Relaxed point defects in YRbBa2Te4 (Cmmm)

Each is one defect in a periodic cell, named by the atoms that it adds and removes. Nearby atoms may have rearranged, and its site needn't be the most stable one. Unless it was free, the lattice is the bulk crystal's, which may come from another functional.

One Te vacancy (Ba12Rb6Te23Y6, charge +2), relaxed in r2SCAN+rVV10:
47
Lattice="0 -9.966 0 -13.6998 0 0 0 0 -14.1423" pbc="T T T"
Te -10.671 -9.921 -14.13
Te -3.029 -9.92 -14.128
Te -10.023 -4.979 -14.127
Te -3.678 -4.976 -14.127
Ba -10.156 -7.45 -11.789
Ba -3.537 -7.449 -11.785
Te -6.846 -7.087 -11.785
Te -6.85 -2.864 -11.79
Ba -10.266 -2.467 -11.789
Ba -3.432 -2.464 -11.785
Te 0.001 -1.938 -11.79
Te -10.019 -4.979 -9.45
Te -10.669 -9.925 -9.446
Te -3.028 -9.921 -9.444
Te -3.675 -4.975 -9.448
Rb -13.698 -4.886 -9.35
Y -6.847 -4.946 -9.409
Rb -6.848 -0.005 -9.407
Y 0.001 -0.276 -9.108
Te -13.698 -7.89 -7.131
Ba -10.255 -7.459 -7.063
Ba -3.441 -7.457 -7.062
Te -6.848 -7.072 -7.094
Te -6.847 -2.875 -7.075
Ba -10.228 -2.485 -7.058
Ba -3.467 -2.483 -7.057
Te -13.698 -2.244 -6.911
Te -10.582 -9.952 -4.716
Te -3.114 -9.951 -4.716
Y -13.698 -9.921 -4.717
Rb -6.848 -9.94 -4.717
Rb -13.697 -5.138 -4.714
Te -9.987 -4.967 -4.717
Y -6.849 -4.999 -4.715
Te -3.711 -4.966 -4.716
Te 0.001 -2.237 -2.522
Ba -10.255 -7.458 -2.372
Ba -3.44 -7.457 -2.372
Te -6.848 -2.872 -2.357
Ba -10.228 -2.484 -2.374
Ba -3.47 -2.481 -2.374
Te -13.698 -7.892 -2.303
Te -6.847 -7.079 -2.34
Y 0 -0.275 -0.323
Rb -13.698 -4.889 -0.089
Y -6.85 -4.95 -0.025
Rb -6.849 -0.003 -0.027

One Te vacancy (Ba12Rb6Te23Y6), relaxed in r2SCAN+rVV10:
47
Lattice="0 -9.966 0 -13.6998 0 0 0 0 -14.1423" pbc="T T T"
Rb -13.688 -4.981 -14.141
Te -3.703 -4.985 -14.14
Te -3.145 -0.006 -14.141
Ba -10.281 -7.556 -11.872
Ba -10.266 -2.409 -11.876
Te -13.695 -7.87 -11.798
Ba -3.428 -7.473 -11.78
Te -6.857 -7.097 -11.789
Te -6.847 -2.88 -11.787
Ba -3.421 -2.497 -11.777
Te -13.689 -2.1 -11.791
Te -10.004 -4.995 -9.513
Te -10.561 -9.961 -9.43
Y -6.862 -4.987 -9.435
Te -3.719 -4.986 -9.427
Rb -0.008 -4.988 -9.448
Rb -6.851 0 -9.426
Te -3.135 -0.002 -9.426
Y -0.004 -0.001 -9.427
Te -0.008 -7.863 -7.071
Ba -10.282 -7.455 -7.065
Ba -3.434 -7.477 -7.07
Te -6.86 -7.087 -7.07
Te -6.86 -2.882 -7.074
Ba -10.28 -2.52 -7.078
Ba -3.432 -2.494 -7.07
Te -0.003 -2.108 -7.074
Y -6.866 -4.984 -4.708
Te -3.719 -4.986 -4.714
Rb -0.003 -4.988 -4.695
Te -10.564 -0.01 -4.712
Rb -6.854 -0.005 -4.716
Te -3.137 -0.002 -4.714
Y -0.002 -0.005 -4.716
Te -10 -4.982 -4.63
Ba -3.425 -7.473 -2.36
Te -6.852 -7.094 -2.356
Te -6.848 -2.877 -2.353
Ba -3.424 -2.498 -2.363
Te -13.692 -2.1 -2.35
Te -13.692 -7.868 -2.346
Ba -10.275 -7.562 -2.265
Ba -10.273 -2.415 -2.268
Te -9.976 -4.986 0.001
Y -6.842 -4.989 -0.001
Rb -6.873 -0.006 0.001
Y -0.043 -0.004 -0.001

One Te vacancy (Ba12Rb6Te23Y6, charge +1, atomic moments summing to 0.3 μB), relaxed in r2SCAN+rVV10:
47
Lattice="0 -9.966 0 -13.6998 0 0 0 0 -14.1423" pbc="T T T"
Ba -10.287 -7.465 -11.799
Ba -3.402 -7.461 -11.793
Te -6.843 -7.111 -11.794
Te -6.846 -2.873 -11.795
Ba -10.273 -2.482 -11.801
Ba -3.419 -2.477 -11.796
Te -13.696 -1.991 -11.802
Te -10.61 -9.952 -9.441
Te -3.077 -9.949 -9.442
Rb -13.697 -4.968 -9.442
Te -9.999 -4.989 -9.45
Y -6.845 -4.976 -9.435
Te -3.694 -4.984 -9.449
Rb -6.841 -0.007 -9.426
Y -13.694 -0.146 -9.258
Te -13.695 -7.881 -7.098
Ba -10.261 -7.473 -7.073
Ba -3.428 -7.471 -7.075
Te -6.843 -7.084 -7.089
Te -6.844 -2.885 -7.083
Ba -10.242 -2.5 -7.075
Ba -3.448 -2.494 -7.077
Te -13.695 -2.178 -7.021
Y -13.695 -9.956 -4.736
Rb -6.845 -9.96 -4.721
Rb -13.693 -5.067 -4.724
Te -9.985 -4.982 -4.721
Y -6.848 -4.996 -4.722
Te -3.71 -4.976 -4.723
Te -10.571 -0.009 -4.724
Te -3.121 -0.006 -4.725
Te -13.695 -7.888 -2.368
Ba -10.26 -7.475 -2.378
Ba -3.429 -7.471 -2.377
Te -6.844 -7.087 -2.357
Te -6.847 -2.879 -2.362
Ba -10.242 -2.499 -2.373
Ba -3.453 -2.493 -2.372
Te -13.696 -2.173 -2.435
Y -13.697 -0.148 -0.207
Te -10.618 -9.948 -0.014
Te -3.076 -9.943 -0.009
Rb -13.696 -4.976 -0.016
Te -10.002 -4.989 -0.004
Y -6.848 -4.976 -0.013
Te -3.697 -4.984 0.001
Rb -6.847 -0.007 -0.021
